Relaxed point defects in Li2CdGeO4 (I-42m)

Each is one defect in a periodic cell, named by the atoms that it adds and removes. Nearby atoms may have rearranged, and its site needn't be the most stable one. Unless it was free, the lattice is the bulk crystal's, which may come from another functional.

Cd in place of one Li atom (Cd17Ge16Li31O64, charge +1), relaxed in r2SCAN:
128
Lattice="0 -9.5528 7.9844 9.5528 0 7.9844 -9.5528 0 7.9844" pbc="T T T"
Li 0.003 -2.365 2.005
O 1.366 -1.342 2.969
Ge 2.39 -2.38 3.994
Cd 0.036 -0.076 4.187
O 1.36 -3.393 5.031
O 3.407 -1.361 5.04
O -1.418 -1.396 5.075
Li -4.777 -2.388 5.988
Li -0.005 -2.378 5.972
Li 4.776 -2.388 5.988
Li -2.413 -0.023 6.027
O 0.989 -5.79 6.902
O 3.75 -3.757 6.936
O -1.041 -3.718 6.865
O 1.006 -1.007 6.919
O 5.803 -1.019 6.936
O -3.763 -1.043 6.961
Ge -0.022 -4.718 7.89
Ge -4.779 -4.759 7.994
Ge 4.767 -4.775 7.98
Cd -7.159 -2.384 8.004
Cd -2.393 -2.393 8.002
Cd 2.387 -2.373 7.977
Ge -4.774 -0.017 7.994
Ge -0.004 -0.006 7.994
Ge 4.785 -0.001 7.98
O 1.15 -8.618 8.875
O -1.153 -5.71 8.872
O 3.73 -5.799 9.007
O 0.991 -3.772 8.991
O 5.788 -3.764 9.025
O -1.009 -1.029 9.045
O 3.765 -1.012 9.025
O 8.561 -1.004 8.993
O -3.763 -3.759 9.054
O -5.79 -1.018 9.054
Li -4.752 -7.168 9.972
Cd -0.002 -7.163 9.981
Li 4.753 -7.161 9.972
Li -7.164 -4.772 9.982
Li -2.419 -4.771 10.002
Li 7.16 -4.776 9.978
Li 2.392 -4.745 9.958
Li -4.776 -2.388 9.993
Li -0.003 -2.412 9.99
Li 4.776 -2.388 9.967
Li -7.134 -0.004 10.002
Li -2.389 -0.005 9.982
Li 2.393 -0.001 9.979
Li 7.16 -0.03 9.959
O 6.136 -6.155 10.917
O -6.152 -3.401 10.935
O 3.406 -3.402 10.907
O 8.177 -3.392 10.918
O -3.4 -1.376 10.936
O 1.376 -1.385 10.918
O 6.147 -1.374 10.907
O 3.392 -8.156 10.968
O -3.392 -6.173 10.97
O -1.365 -3.435 10.955
O -1.456 -8.317 11.087
O 1.454 -6.013 11.087
Cd 4.791 -9.551 11.986
Cd -4.791 -4.778 11.987
Cd 4.772 -4.771 11.961
Ge -2.389 -2.397 11.98
Ge 2.405 -2.385 11.966
Ge 7.147 -2.391 11.965
Cd 0.005 -0.007 11.953
Cd 4.781 -0.005 11.961
Ge -2.447 -7.186 12.07
Ge 2.446 -7.143 12.068
Cd -0.036 -4.701 12.175
O 6.158 -8.17 13.042
O -6.159 -6.159 13.041
O 8.168 -6.139 13.017
O -3.407 -3.415 13.026
O 6.122 -3.401 13
O -1.36 -1.383 13.015
O 3.43 -1.375 13
O -3.447 -8.206 13.096
O 1.376 -8.154 13.058
O -1.377 -6.176 13.06
O 3.446 -6.123 13.094
O 1.418 -3.38 13.06
Li -7.171 -4.755 13.948
Li 7.142 -4.751 13.934
Li -2.381 -0.022 13.948
Li 2.41 -0.026 13.935
Li 2.41 -9.546 13.997
Li -4.787 -7.17 13.988
Li 0 -7.165 14.022
Li 4.786 -7.159 13.987
Li -2.41 -4.783 13.998
Li 2.414 -4.754 14.011
Li 0.005 -2.398 13.958
O -5.769 -8.583 14.886
O -1.026 -8.549 14.929
O 3.771 -8.524 14.93
O 8.564 -8.54 14.888
O -3.772 -5.805 14.93
O 1.026 -5.781 14.929
O 5.768 -5.746 14.885
O -1.006 -3.77 14.904
O 3.763 -3.734 14.945
O 1.041 -1.059 14.851
Cd 7.088 -7.201 15.774
Cd -7.089 -7.129 15.777
Ge 0.021 -0.058 15.876
Cd -2.395 -7.17 15.995
Cd 2.396 -7.16 15.996
Ge 0.005 -4.771 15.979
Cd -2.386 -2.403 15.962
O -3.773 -8.54 17.027
O 1.014 -8.541 17.02
O 5.822 -8.529 16.99
O -1.015 -5.789 17.02
O 3.773 -5.789 17.027
O 1.009 -3.748 17.029
Li 0 -7.165 17.965
O -1.376 -8.18 18.91
O 3.417 -8.174 18.9
O 1.376 -6.15 18.91
Ge -2.394 -7.16 19.95
Ge 2.394 -7.17 19.95
Cd -0.005 -4.769 19.937
O 1.384 -8.191 21.001
Li 0 -7.165 21.907

Li in place of one Cd atom (Cd15Ge16Li33O64, charge -1), relaxed in r2SCAN:
128
Lattice="0 -9.5528 7.9844 9.5528 0 7.9844 -9.5528 0 7.9844" pbc="T T T"
Li -0.005 -2.332 2.04
Li -2.331 -0.006 2.04
O 1.311 -1.309 3.004
Cd 0 -4.748 3.993
Ge -2.343 -2.344 4.006
Ge 2.345 -2.344 3.976
Cd -4.747 -0.001 3.993
Li 0.004 0 3.989
Cd 4.748 0 3.993
O 1.38 -3.402 5.043
O 3.402 -1.379 5.043
O -1.309 -1.309 4.977
Li 0.007 -2.331 5.941
Li 2.331 -0.007 5.941
Li -2.379 -4.764 5.988
Li -4.763 -2.38 5.987
O 1.027 -5.784 6.928
O 3.762 -3.762 6.937
O -1 -3.748 6.941
O -3.748 -1 6.941
O 5.783 -1.027 6.927
O 1.02 -1.02 6.984
Cd -2.378 -7.175 7.999
Cd 2.393 -7.16 7.987
Ge 0.01 -4.776 7.982
Cd -7.174 -2.379 7.998
Cd -2.378 -2.378 7.97
Cd 2.393 -2.393 7.98
Cd 7.16 -2.393 7.987
Ge 0 0 8.012
Ge 4.776 -0.01 7.982
O 1.02 -8.532 8.983
O -1.001 -5.804 9.024
O 3.763 -5.791 9.029
O -3.757 -3.757 9.024
O 1.027 -3.769 9.038
O 5.791 -3.762 9.028
O -5.803 -1.001 9.024
O 3.769 -1.027 9.038
O 8.533 -1.021 8.982
O -1.019 -1.02 9.058
Li 2.332 -9.548 10.023
Li -4.764 -7.173 9.979
Li 0.006 -7.221 10.024
Li 4.768 -7.157 9.995
Li -7.172 -4.765 9.979
Li -2.38 -4.788 9.979
Li 2.397 -4.785 9.994
Li 7.157 -4.768 9.994
Li -4.788 -2.38 9.979
Li 0.007 -2.398 9.985
Li 4.786 -2.397 9.995
Li 2.398 -0.007 9.985
O 3.404 -8.173 10.924
O -3.383 -6.169 10.928
O 1.381 -6.149 10.924
O 6.142 -6.142 10.944
O -6.169 -3.383 10.928
O -1.368 -3.412 10.931
O 3.411 -3.412 10.944
O 8.173 -3.404 10.924
O -3.412 -1.369 10.931
O 1.376 -1.376 10.937
O 6.15 -1.38 10.924
O -1.31 -8.242 10.987
Cd -4.776 -4.776 11.931
Ge -2.344 -7.208 11.96
Ge 2.344 -7.209 11.99
Ge 7.162 -7.162 11.984
Cd 0.001 -4.806 11.977
Cd 4.777 -4.777 12.023
Ge -2.391 -2.391 11.966
Ge 2.392 -2.392 11.984
Cd 0.001 0 11.977
O -3.401 -8.173 13.027
O 1.308 -8.245 12.96
O 6.142 -8.184 13.021
O -1.379 -6.151 13.027
O 3.382 -6.171 13.024
O -6.142 -6.142 13.007
O 8.184 -6.141 13.021
O -3.41 -3.411 13.008
O 1.37 -3.412 13.021
O 6.17 -3.383 13.024
O -1.376 -1.376 13.015
O 3.412 -1.369 13.021
Li -2.329 -9.546 13.925
Li -0.006 -7.223 13.924
Li -7.155 -9.547 13.966
Li -9.546 -7.155 13.966
Li -4.767 -7.157 13.955
Li 4.764 -7.173 13.972
Li -7.157 -4.767 13.956
Li -2.395 -4.786 13.956
Li 2.38 -4.789 13.972
Li -4.785 -2.396 13.956
Li -0.006 -2.398 13.966
Li -2.397 -0.007 13.967
O 3.748 -8.553 14.925
O -5.783 -8.526 14.912
O 8.534 -8.533 14.893
O -3.762 -5.791 14.92
O 1.001 -5.805 14.925
O 5.796 -5.796 14.925
O -1.026 -3.77 14.912
O 3.758 -3.757 14.925
O 1.02 -1.02 14.893
O -1.019 -8.533 14.969
Ge 0 0 15.939
Ge -4.776 -9.544 15.966
Cd -2.393 -7.16 15.964
Cd 2.379 -7.175 15.955
Ge -4.776 -4.777 15.966
Ge -0.009 -4.777 15.967
Ge 4.777 -4.777 15.966
O 5.804 -8.552 17.009
O -3.769 -8.526 17.022
O 1.02 -8.533 17.042
O -1.026 -5.784 17.022
O 3.758 -5.796 17.009
O 1.001 -3.749 17.008
Li -2.397 -9.546 17.969
Li -0.006 -7.155 17.969
O -1.375 -8.177 18.921
O 3.412 -8.184 18.915
O 1.369 -6.141 18.915
Ge 2.392 -7.162 19.95
O 1.376 -8.177 20.999
